Relaxed structures: amorphous In50Ga35Zn9Al6 oxide

A learned potential made each cell by melting and quenching, and DFT then relaxed it at 0 K.

A cell of the glass, with its volume free (Al2Ga14In20O58Zn4), relaxed in r2SCAN+rVV10:
98
Lattice="10.9071 0 0 0 10.9071 0 0 0 10.9071" pbc="T T T"
O 3.637 8.047 0.093
O 3.49 3.297 0.243
Ga 4.388 1.705 0.275
O 6.226 1.394 0.403
Ga 7.526 2.681 0.643
In 1.735 4.253 0.657
O 9.458 8.732 0.71
O 6.853 4.397 0.759
O 9.957 0.761 1.026
Al 9.489 7.038 1.186
O 1.401 9.138 1.24
O 6.103 9.587 1.508
In 2.24 7.306 1.692
O 1.09 2.716 1.813
O 7.853 6.939 1.826
In 10.625 10.027 1.948
O 4.077 1.151 2.046
O 2.839 5.371 2.177
O 10.888 6.756 2.209
In 6.21 0.609 2.373
O 7.843 2.057 2.389
In 9.96 2.4 2.381
O 9.3 4.428 2.471
Ga 6.804 8.282 2.59
Ga 2.48 1.741 2.737
In 7.233 5.126 2.787
O 1.427 0.334 3.232
O 5.737 6.958 3.307
O 5.488 4.133 3.48
Ga 10.278 5.585 3.519
Ga 3.677 4.616 3.606
O 2.596 7.948 3.724
O 10.433 9.35 3.854
O 2.913 2.99 4.047
O 7.437 9.381 3.982
O 5.915 1.163 4.371
O 10.518 2.229 4.384
In 1.495 9.648 4.435
O 8.765 6.329 4.452
O 0.738 5.045 4.582
In 4.461 7.654 4.709
Ga 6.083 2.945 4.753
O 7.819 3.675 4.9
Zn 1.221 3.159 5.006
In 9.032 8.409 5.037
O 3.614 5.72 5.205
Ga 9.239 2.607 5.579
In 1.577 6.586 5.641
In 6.651 10.638 5.654
O 5.049 9.219 5.943
O 10.618 7.594 6.108
O 2.116 8.711 6.156
O 8.321 1.192 6.308
In 8.278 5.29 6.257
O 5.575 3.485 6.454
O 6.642 6.446 6.599
O 1.594 2.673 6.808
O 9.777 3.957 6.815
O 8.06 9.37 6.776
O 10.9 10.362 6.969
In 4.81 5.323 7.051
O 4.194 7.33 7.449
Ga 3.545 9.159 7.366
O 3.157 0.116 7.523
O 6.167 0.595 7.526
Ga 0.538 8.622 7.483
Ga 9.164 10.905 7.51
O 1.328 6.189 7.695
In 6.369 8.201 7.723
In 1.24 0.974 7.839
In 6.677 2.522 7.946
Zn 1.603 4.195 7.88
O 10.069 1.634 8.33
O 3.337 4.757 8.444
O 7.832 4.206 8.522
Ga 4.649 0.468 8.594
Ga 9.595 3.405 8.738
O 2.097 8.675 8.693
O 5.042 9.43 8.776
O 10.293 8.114 8.879
O 5.002 2.283 9.183
In 3.275 6.788 9.313
O 0.291 4.099 9.435
O 5.43 5.764 9.361
In 0.063 6.218 9.373
O 8.874 10.602 9.37
O 7.371 7.858 9.548
Zn 4.566 4.113 9.828
O 0.821 0.444 9.852
Ga 8.901 8.837 9.864
Al 9.975 0.963 10.141
In 7.324 5.765 10.142
O 3.88 0.119 10.349
O 8.961 2.513 10.386
In 2.163 9.844 10.423
O 9.344 6.043 10.646
O 1.688 6.162 10.719
Zn 5.144 9.274 10.779

A cell of the glass, with its volume free (Al3Ga14In21O60Zn3), relaxed in r2SCAN+rVV10:
101
Lattice="11.0102 0 0 0 11.0102 0 0 0 11.0102" pbc="T T T"
O 6.618 3.084 0.012
O 10.582 6.732 0.168
In 5.412 9.92 0.209
Ga 1.258 10.095 0.513
O 3.989 4.797 0.569
O 3.717 2.243 0.714
In 7.923 1.714 0.962
In 10.795 4.838 1.002
In 3.082 6.844 1.015
O 2.552 8.855 0.977
O 7.332 10.648 0.982
O 10.545 9.559 1.073
Ga 5.508 3.878 1.247
Ga 2.505 3.653 1.277
Ga 7.04 6.69 1.255
O 6.008 8.191 1.388
O 1.74 5.37 1.746
Ga 10.366 7.856 1.69
O 4.791 10.549 2.098
O 6.221 5.347 2.227
O 8.663 7.092 2.157
O 1.956 10.926 2.451
In 3.832 1.345 2.585
O 8.031 2.895 2.644
O 5.256 2.861 2.785
O 2.154 2.747 2.851
In 6.623 9.518 2.871
O 3.586 7.225 2.953
O 10.72 4.338 3.075
O 0.358 7.324 3.134
In 3.267 9.323 3.093
In 0.932 1.252 3.598
Ga 9.485 3.189 3.751
In 1.447 5.535 3.807
In 5.043 6.059 3.837
O 9.953 1.363 3.895
Ga 8.586 7.332 4.047
O 9.301 9.082 4.046
O 7.225 10.98 4.182
In 6.632 3.056 4.308
O 6.775 7.512 4.262
O 5.066 9.245 4.421
O 3.985 0.609 4.544
O 3.302 4.909 4.499
O 2.112 9.175 4.869
In 0.1 8.392 4.97
In 9.082 10.89 5.193
Ga 5.642 10.964 5.215
O 8.536 3.586 5.277
O 6.064 4.823 5.349
O 9.467 6.523 5.408
O 1.248 1.615 5.615
O 1.339 6.743 5.701
O 6.107 1.726 5.809
O 4.445 7.047 5.846
Al 5.893 8.165 5.775
Ga 2.992 1.186 5.917
Ga 2.851 7.941 5.993
O 10.657 9.926 6.33
In 4.15 4.874 6.424
In 8.012 5.371 6.479
O 3.617 2.765 6.633
O 10.888 4.157 6.718
O 5.87 9.779 6.693
O 8.711 0.975 6.928
O 6.886 7.178 6.946
Zn 9.656 2.705 6.993
Ga 0.641 5.733 7.116
Zn 1.492 3.024 7.168
O 2.835 0.155 7.422
Ga 7.104 1.731 7.378
O 2.281 4.95 7.635
O 2.995 8.483 7.735
In 0.786 10.8 7.807
O 7.849 3.423 7.874
O 0.221 1.8 8.192
Al 4.504 2.58 8.174
In 4.468 10.123 8.234
O 0.343 7.079 8.343
O 5.646 1.276 8.41
O 4.934 4.314 8.374
O 8.769 5.905 8.567
In 7.058 7.558 8.948
Ga 1.854 7.983 9.08
O 3.07 2.517 9.184
Ga 9.891 7.113 9.478
O 5.608 8.877 9.468
In 3.12 4.677 9.56
O 0.997 9.542 9.562
O 8.767 8.548 9.71
In 7.791 4.333 9.76
O 2.723 6.681 10.015
O 3.905 10.862 10.14
In 10.885 2.175 10.204
Al 3.016 1.303 10.435
O 6.961 6.113 10.535
O 9.306 0.935 10.659
O 1.262 3.736 10.818
O 1.375 0.846 10.892
O 9.47 3.68 10.904
Zn 8.999 10.055 10.901

A cell of the glass, with its volume free (Al2Ga14In20O58Zn4), relaxed in r2SCAN+rVV10:
98
Lattice="10.7707 0 0 0 10.7707 0 0 0 10.7707" pbc="T T T"
Ga 8.797 0.035 0.167
O 2.438 0.213 0.334
O 2.312 3.346 0.323
Ga 1.567 6.75 0.363
O 0.482 8.327 0.447
O 4.956 2.339 0.53
In 9.724 4.364 0.493
O 7.794 1.5 0.725
O 7.777 9.372 0.768
O 10.433 0.206 0.996
In 3.998 4.29 0.962
In 1.1 1.861 1.199
In 8.803 7.484 1.325
O 5.181 9.937 1.301
Zn 5.934 1.001 1.571
O 2.702 5.978 1.585
O 10.195 5.917 1.819
O 7.77 4.062 1.9
Ga 0.228 9.453 1.912
O 6.886 7.021 2.018
O 10.408 3.158 2.207
In 3.295 10.592 2.252
In 8.5 2.194 2.62
O 2.538 1.718 2.76
O 9.678 8.615 2.781
In 5.93 8.611 2.904
O 4.737 4.399 2.951
In 6.589 5.315 3.141
O 1.507 9.895 3.128
O 6.551 1.599 3.243
In 10.689 4.871 3.581
In 3.26 5.784 3.623
O 9.448 0.865 3.847
O 4.361 9.706 3.776
O 1.885 4.281 4.12
O 4.973 6.955 4.184
O 7.239 9.384 4.235
Zn 9.089 9.748 4.185
Ga 2.257 2.489 4.435
O 2.436 7.369 4.697
O 10.263 6.537 4.904
Ga 1.173 10.486 4.877
In 5.742 1.997 5.037
O 7.297 5.76 5.106
Ga 3.831 8.544 5.122
O 10.152 3.777 5.327
O 0.967 1.462 5.35
O 3.733 1.948 5.428
O 10.58 9.426 5.548
In 9.342 1.858 5.642
O 7.402 2.934 5.802
Ga 8.722 6.626 5.89
O 2.547 9.736 5.926
Ga 6.869 9.548 6.012
In 0.923 7.626 6.063
In 5.618 6.439 6.266
O 5.333 8.561 6.322
O 8.282 0.045 6.454
O 5.737 0.416 6.529
O 4.332 4.588 6.533
Al 0.092 4.519 6.743
O 8.178 8.178 6.731
O 1.405 5.661 6.801
In 3.632 0.397 6.986
O 9.45 5.484 7.345
Al 3.022 5.5 7.365
O 3.702 7.074 7.363
In 7.813 4.068 7.615
In 9.658 9.623 7.557
O 9.031 2.231 7.753
O 0.772 3.35 7.898
Ga 4.456 3.415 8.046
O 6.619 5.767 7.959
In 7.14 0.973 8.099
O 0.245 8.099 8.108
O 0.491 0.159 8.398
O 3.478 1.91 8.393
O 6.194 2.905 8.513
Ga 10.611 1.855 8.632
O 3.43 9.871 8.655
Ga 4.028 8.127 8.817
O 3.204 4.633 8.889
Zn 9.977 6.63 8.939
O 8.602 10.558 9.148
Ga 1.542 3.944 9.54
O 5.849 0.223 9.587
In 1.532 9.541 9.634
Ga 6.711 6.319 9.729
O 5.693 7.945 9.653
O 8.332 4.183 9.751
Zn 4.016 0.968 10.031
O 2.67 7.727 10.001
O 0.552 5.522 10.052
O 8.455 6.883 10.128
O 10.767 2.651 10.283
Ga 6.222 9.483 10.524
In 6.754 3.289 10.712
O 5.671 5.116 10.712

A cell of the glass, with its volume free (Al3Ga15In20O60Zn3), relaxed in r2SCAN+rVV10:
101
Lattice="10.817 0 0 0 10.817 0 0 0 10.817" pbc="T T T"
In 4.618 5.369 0.038
In 6.708 2.972 0.165
O 3.754 9.18 0.181
O 10.313 0.113 0.291
O 6.699 9.882 0.382
O 2.164 2.178 0.591
Ga 9.529 3.89 0.773
O 4.833 3.468 0.939
O 0.357 4.575 0.855
Ga 2.105 8.498 0.983
In 8.414 0.305 1.094
O 0.392 7.39 1.123
O 7.8 7.574 1.23
In 5.4 8.284 1.19
O 7.929 4.454 1.588
In 0.673 1.085 1.719
O 7.071 1.749 1.838
O 9.667 2.264 1.78
Ga 1.663 5.643 1.759
O 5.538 6.136 1.878
O 3.938 0.742 2.023
Ga 3.386 2.703 1.954
O 1.734 9.989 2.071
O 2.867 7.229 2.152
In 9.628 8.139 2.262
Ga 7.421 6.104 2.436
O 2.854 4.408 2.563
O 9.443 10.156 2.783
O 4.616 8.995 2.991
In 5.673 0.989 3.194
O 9.191 6.375 3.222
In 8.245 3.154 3.288
Ga 3.09 10.097 3.395
O 1.643 1.713 3.509
In 4.738 4.901 3.471
O 1.017 6.192 3.512
O 4.56 2.778 3.589
O 6.928 10.174 3.565
Al 2.49 7.087 3.905
O 6.845 4.663 3.994
O 6.805 7.218 4.002
O 10.056 3.752 4.208
Ga 5.953 8.785 4.214
Ga 8.518 0.071 4.323
O 7.409 1.684 4.488
Ga 10.385 5.579 4.541
O 2.418 8.686 4.629
Ga 0.347 2.353 4.684
O 4.091 0.217 4.778
O 3.647 6.087 4.901
O 9.985 0.975 5.154
In 3.365 2.213 5.201
Ga 7.273 5.971 5.286
O 8.974 5.844 5.872
O 8.582 9.729 5.85
O 1.589 3.04 5.953
O 5.644 8.863 6.033
Zn 6.628 2.399 6.097
O 0.706 5.961 6.078
O 4.923 3.352 6.263
O 1.318 10.783 6.356
Ga 10.309 10.36 6.491
Zn 4.74 7.123 6.601
In 2.444 5.075 6.664
In 2.023 8.756 6.721
Ga 4.451 10.637 6.657
O 6.204 5.944 6.752
O 6.152 0.585 6.929
Ga 7.087 9.789 6.882
O 0.005 8.615 7.142
O 3.487 1.344 7.218
O 7.891 3.121 7.34
In 10.068 6.699 7.434
O 3.078 6.943 7.549
In 1.475 1.522 7.778
O 3.7 9.437 7.788
O 9.973 0.273 8.191
In 7.338 4.898 8.216
In 4.611 2.772 8.272
O 2.862 3.921 8.378
O 8.308 6.61 8.609
In 9.125 2.14 8.693
O 0.243 2.88 8.727
O 6.929 9.502 8.658
O 0.246 5.984 9.131
Zn 3.63 8.102 9.245
O 1.705 0.238 9.41
O 5.772 4.157 9.392
Ga 0.095 10.08 9.574
Al 6.408 0.027 9.7
O 4.995 1.102 9.689
In 1.359 4.269 9.814
O 1.551 8.479 9.921
O 9.735 8.554 9.869
O 7.678 1.222 9.974
O 8.567 3.742 10.008
In 7.649 7.999 9.954
O 5.417 7.22 10.084
Al 0.204 7.365 10.168
In 3.294 0.426 10.748
O 2.59 5.687 10.808

A cell of the glass, with its volume free (Al2Ga14In20O58Zn4), relaxed in r2SCAN+rVV10:
98
Lattice="10.8191 0 0 0 10.8191 0 0 0 10.8191" pbc="T T T"
In 0.862 3.619 0.091
O 9.686 7.35 0.208
O 9.66 4.259 0.269
Al 3.91 6.7 0.399
In 7.429 7.493 0.381
O 5.374 7.615 0.447
O 6.571 3.841 0.455
O 0.222 1.568 0.693
In 4.475 9.608 0.672
Zn 7.888 10.646 0.712
In 4.626 3.27 1.01
In 0.73 7.301 1.131
O 2.534 2.975 1.188
O 2.815 7.82 1.224
Zn 8.145 4.317 1.39
O 3.951 5.254 1.384
O 6.217 10.27 1.608
In 2.106 0.981 1.651
O 9.323 10.32 1.956
O 7.927 7.629 2.348
In 9.859 1.438 2.425
O 1.045 5.525 2.356
O 3.368 10.256 2.403
O 4.847 2.297 2.85
Ga 2.862 5.51 2.843
O 0.744 8.52 2.873
O 9.706 3.565 3.082
O 7.129 4.613 3.093
Ga 2.596 8.694 3.067
In 6.096 0.645 3.21
O 7.929 1.667 3.292
In 9.495 8.721 3.251
O 0.856 1.06 3.398
O 3.414 7.087 3.64
Ga 10.64 5.043 3.688
Ga 8.07 3.335 4.036
In 7.433 6.425 3.956
O 9.573 6.516 4.137
O 2.787 4.445 4.338
O 6.071 7.842 4.546
In 4.126 2.884 4.665
Ga 1.343 0.87 5.141
O 3.118 9.153 5.067
O 8.696 9.187 5.111
O 5.946 0.754 5.242
O 3.147 1.151 5.172
Ga 4.355 7.613 5.207
O 0.171 4.67 5.488
O 8.098 3.66 5.818
Ga 2.033 5.395 5.83
O 1.041 7.025 5.783
O 0.585 10.12 5.894
Ga 7.128 8.486 6.042
Ga 1.685 8.667 6.152
O 5.189 3.462 6.29
O 7.772 6.646 6.275
O 0.792 2.037 6.428
O 3.645 6.39 6.411
In 9.907 6.484 6.369
In 4.347 10.728 6.355
O 5.219 8.794 6.678
In 6.805 2.086 6.771
In 9.484 10.357 6.776
In 9.974 3.201 6.904
O 8.807 1.433 7.129
O 2.227 4.296 7.289
O 7.819 9.351 7.518
In 4.222 4.516 7.846
O 2.803 0.665 7.889
Ga 1.946 2.502 7.886
In 7.372 5.258 7.909
O 2.314 8.544 7.913
O 5.577 0.756 7.958
O 9.536 4.971 7.953
O 10.45 7.54 8.227
In 4.43 7.75 8.321
O 5.515 5.973 8.381
O 6.923 3.294 8.523
Zn 6.628 10.03 8.827
O 10.395 10.428 8.833
O 0.424 2.68 8.992
O 3.476 2.912 9.041
Ga 1.424 7.175 9.049
In 1.684 10.237 9.148
Ga 4.196 1.155 9.264
O 4.826 9.528 9.419
O 3.193 6.614 9.59
Ga 9.807 8.732 9.63
Zn 9.957 1.361 9.745
O 7.899 6.124 9.728
Ga 9.698 5.674 9.838
Al 6.884 2.552 10.116
O 0.797 5.709 10.105
O 8.02 9.256 10.137
O 0.927 8.628 10.243
O 8.192 1.436 10.457
O 2.963 0.26 10.594
O 5.393 1.66 10.594

A cell of the glass, with its volume free (Al2Ga14In20O58Zn4), relaxed in r2SCAN+rVV10:
98
Lattice="10.7571 0 0 0 10.7571 0 0 0 10.7571" pbc="T T T"
O 4.606 6.072 0.025
O 1.255 1.366 0.11
Al 2.569 5.754 0.083
In 7.211 1.622 0.247
O 9.173 7.731 0.34
O 5.778 3.209 0.519
O 0.916 6.353 0.552
O 8.704 10.677 0.562
Ga 9.954 3.7 1.242
O 3.901 8.238 1.326
O 5.472 0.743 1.358
Ga 7.988 6.503 1.395
O 6.672 8.113 1.435
O 8.496 2.569 1.664
O 3.065 5.277 1.707
Ga 5.014 2.43 1.97
In 1.736 1.576 2.091
O 0.766 3.407 2.088
O 9.379 5.242 2.079
O 6.548 5.369 2.065
In 4.725 6.405 2.197
In 4.378 9.992 2.208
In 10.748 7.115 2.339
O 0.171 9.182 2.307
Zn 9.396 10.422 2.437
O 3.415 2.701 2.822
O 2.624 10.697 2.935
In 7.725 3.898 3.089
O 8.7 7.441 3.056
O 0.05 0.902 3.213
In 1.957 4.605 3.268
O 6.076 2.536 3.563
In 6.9 8.523 3.56
O 1.475 6.599 3.755
O 8.133 10.263 3.826
O 5.184 7.269 4.043
In 1.077 9.75 4.122
O 5.442 10.188 4.075
Zn 6.93 0.971 4.436
O 3.883 5.028 4.425
Ga 10.632 2 4.68
O 8.996 2.835 4.727
O 7.736 5.215 4.713
In 4.202 2.969 4.808
Zn 9.14 6.819 4.841
O 1.221 3.308 4.864
In 3.141 6.996 5.119
O 2.826 9.033 5.096
In 5.853 5.575 5.398
O 10.435 8.426 5.369
Ga 4.206 10.194 5.475
O 7.509 7.948 5.591
O 0.102 0.409 5.748
O 3.574 1.172 5.681
O 10.248 5.49 5.755
In 8.849 9.698 5.838
Ga 8.891 4.237 5.929
O 5.714 3.539 6.122
O 7.671 0.654 6.206
Ga 1.09 4.463 6.39
O 1.972 6.153 6.708
O 4.8 6.731 6.781
O 2.936 3.731 6.881
Zn 0.394 7.395 6.91
O 5.061 9.807 7.085
Ga 3.375 2.02 7.341
In 6.39 8.179 7.347
Ga 0.739 0.1 7.449
O 7.818 4.535 7.375
O 10.711 3.619 7.595
O 1.458 9.156 7.565
Ga 6.318 3.284 7.874
O 8.226 9.227 7.999
In 3.581 5.422 8.085
In 8.108 0.624 8.196
O 1.966 1.267 8.191
O 4.917 1.755 8.28
O 10.285 6.6 8.504
O 10.154 0.545 8.662
Ga 4.98 10.72 8.741
O 5.386 4.581 8.767
In 9.145 4.838 8.911
O 7.596 2.466 9.032
Al 2.263 8.824 9.075
In 1.062 2.87 9.305
O 2.87 7.172 9.426
O 6.057 7.983 9.37
O 2.401 4.471 9.629
O 3.724 9.676 9.611
O 6.594 10.739 9.663
Ga 10.674 7.332 10.107
O 10.13 3.614 10.22
O 0.881 8.931 10.15
Ga 4.494 7.933 10.33
O 7.746 5.512 10.42
In 7.599 8.962 10.412
Ga 6.011 4.887 10.499
In 10.653 10.642 10.602
